Relaxed surfaces of Ca2TiO4 (I4/mmm)

Miller indices refer to the conventional cell with roughly a = 3.9 Å, c = 12.0 Å. A slab's termination, or an adsorbate's site, needn't be the most stable one. Unless it was free, the lattice is the bulk crystal's, which may come from another functional.

A (001) slab (6 Ca, 12 O and 3 Ti atoms), relaxed in r2SCAN:
21
Lattice="3.8175 0 0 0 3.8175 0 0 0 30.8453" pbc="T T F"
O 0.157 3.811 7.524
Ca 1.697 1.901 7.782
O 3.813 1.901 9.461
O 1.914 3.81 9.474
Ti 3.762 3.81 9.45
Ca 1.821 1.9 11.232
O 0.079 3.811 11.443
O 1.93 1.91 13.457
Ca 3.798 3.801 13.683
O 0.002 1.896 15.425
Ti 1.905 1.895 15.425
O 1.906 3.81 15.426
Ca 3.811 3.788 17.168
O 1.92 1.92 17.394
O 0.004 0.069 19.408
Ca 1.91 1.81 19.619
O 0.003 1.904 21.377
Ti 0.002 3.752 21.4
O 1.912 3.802 21.39
Ca 1.911 1.687 23.069
O 0.003 0.147 23.326
